Relaxed surfaces of HfInRh2 (I4/mmm)

Miller indices refer to the conventional cell with roughly a = 4.3 Å, c = 7.2 Å. A slab's termination, or an adsorbate's site, needn't be the most stable one. Unless it was free, the lattice is the bulk crystal's, which may come from another functional.

A (112) slab (7 Hf, 7 In and 14 Rh atoms), relaxed in r2SCAN:
28
Lattice="4.6673 0 0 0 6.1572 0 0 0 28.8833" pbc="T T F"
In 0.356 3.079 7.219
Hf 0.373 0 7.629
Rh 2.69 1.59 7.658
Rh 2.69 4.567 7.658
In 2.736 0 9.835
Rh 0.384 1.552 9.796
Hf 2.744 3.079 9.78
Rh 0.384 4.605 9.796
Hf 0.595 0 12.125
Rh 2.917 1.539 12.13
In 0.598 3.079 12.126
Rh 2.917 4.618 12.13
In 3.243 0 14.442
Rh 0.909 1.541 14.442
Hf 3.243 3.079 14.442
Rh 0.909 4.616 14.442
Hf 1.223 0 16.759
Rh 3.568 1.539 16.754
In 1.22 3.079 16.757
Rh 3.568 4.618 16.754
In 3.749 0 19.048
Rh 1.434 1.552 19.088
Hf 3.741 3.079 19.103
Rh 1.434 4.605 19.088
Rh 3.796 1.59 21.225
Rh 3.796 4.567 21.225
Hf 1.445 0 21.255
In 1.461 3.079 21.664

A (100) slab (7 Hf, 7 In and 14 Rh atoms), relaxed in r2SCAN:
28
Lattice="4.3538 0 0 0 7.0159 0 0 0 28.0613" pbc="T T F"
In 0 3.508 7.174
Hf 0 0 7.544
Rh 2.177 1.774 7.635
Rh 2.177 5.241 7.635
Hf 2.177 3.508 9.608
In 2.177 0 9.689
Rh 0 1.739 9.668
Rh 0 5.277 9.668
In 0 3.508 11.833
Hf 0 0 11.851
Rh 2.177 1.753 11.863
Rh 2.177 5.263 11.863
In 2.177 0 14.031
Rh 0 1.76 14.031
Hf 2.177 3.508 14.031
Rh 0 5.256 14.031
Hf 0 0 16.21
Rh 2.177 1.753 16.198
In 0 3.508 16.229
Rh 2.177 5.263 16.198
In 2.177 0 18.373
Rh 0 1.739 18.393
Rh 0 5.277 18.393
Hf 2.177 3.508 18.454
Rh 2.177 1.774 20.427
Rh 2.177 5.241 20.427
Hf 0 0 20.517
In 0 3.508 20.887

A (213) slab (14 Hf, 14 In and 28 Rh atoms), relaxed in r2SCAN:
56
Lattice="9.3346 0 0 2.0307 9.5212 0 0 0 25.4744" pbc="T T F"
In 5.064 8.9 7.514
Rh 0.777 0.918 8.066
Rh 5.22 0.942 8.097
Hf 7.729 2.328 8.428
Hf 3.012 2.365 8.446
In 2.957 5.434 8.734
In 7.609 5.436 8.734
Rh 5.326 3.925 8.833
Rh 9.943 3.912 8.818
Rh 5.246 6.887 9.433
Rh 9.918 6.79 9.462
Hf 2.84 8.367 9.693
Hf 7.574 8.367 9.68
Rh 7.791 0.339 10.093
Rh 3.133 0.348 10.185
In 0.771 1.841 10.559
In 5.444 1.848 10.568
Rh 3.06 3.356 10.904
Rh 7.731 3.361 10.862
Hf 5.384 4.856 11.229
Hf 10.055 4.864 11.23
Rh 3.016 6.315 11.577
Rh 7.668 6.328 11.565
In 5.337 7.804 11.993
In 9.998 7.814 11.967
Rh 2.981 9.301 12.338
Rh 7.644 9.296 12.338
Hf 7.909 1.297 12.714
Hf 3.243 1.302 12.761
Rh 0.868 2.818 13.137
Rh 5.54 2.823 13.136
In 3.185 4.306 13.507
In 7.846 4.316 13.481
Rh 5.516 5.792 13.909
Rh 10.167 5.805 13.897
Hf 3.128 7.256 14.244
Hf 7.799 7.263 14.245
Rh 5.452 8.759 14.613
Rh 10.123 8.764 14.57
In 1.047 0.758 14.915
In 5.709 0.751 14.907
Rh 8.019 2.251 15.29
Rh 3.362 2.26 15.382
Hf 1.008 3.753 15.782
Hf 5.609 3.753 15.794
Rh 7.937 5.233 16.041
Rh 3.265 5.329 16.013
Rh 7.857 8.195 16.641
In 5.574 6.684 16.74
In 10.226 6.686 16.74
Rh 3.24 8.208 16.656
Hf 8.141 0.233 17.029
Hf 3.423 0.271 17.046
Rh 1.041 1.681 17.409
Rh 5.933 1.657 17.377
In 8.119 3.22 17.961

A (110) slab (10 Hf, 10 In and 20 Rh atoms), relaxed in r2SCAN:
40
Lattice="6.1572 0 0 0 7.0159 0 0 0 30.3929" pbc="T T F"
Rh 1.539 1.754 7.778
Rh 4.618 1.754 7.778
In 0 3.716 8.786
In 3.079 6.808 8.786
Hf 0 0.155 9.105
Hf 3.079 3.353 9.105
Rh 1.539 5.262 10.499
Rh 4.618 5.262 10.499
Rh 1.539 1.754 10.653
Rh 4.618 1.754 10.653
Hf 0 3.519 12.076
In 3.079 3.549 12.135
In 0 6.975 12.135
Hf 3.079 7.005 12.076
Rh 1.539 1.754 13.655
Rh 4.618 1.754 13.655
Rh 1.539 5.262 13.656
Rh 4.618 5.262 13.656
Hf 0 0 15.196
In 3.079 0 15.196
In 0 3.508 15.196
Hf 3.079 3.508 15.196
Rh 1.539 1.754 16.737
Rh 4.618 1.754 16.737
Rh 1.539 5.262 16.738
Rh 4.618 5.262 16.738
In 0 0.041 18.258
Hf 3.079 0.011 18.317
Hf 0 3.497 18.317
In 3.079 3.467 18.258
Rh 1.539 5.262 19.74
Rh 4.618 5.262 19.74
Rh 1.539 1.754 19.894
Rh 4.618 1.754 19.894
Hf 3.079 3.663 21.288
Hf 0 6.86 21.288
In 3.079 0.208 21.607
In 0 3.3 21.607
Rh 1.539 5.262 22.615
Rh 4.618 5.262 22.615
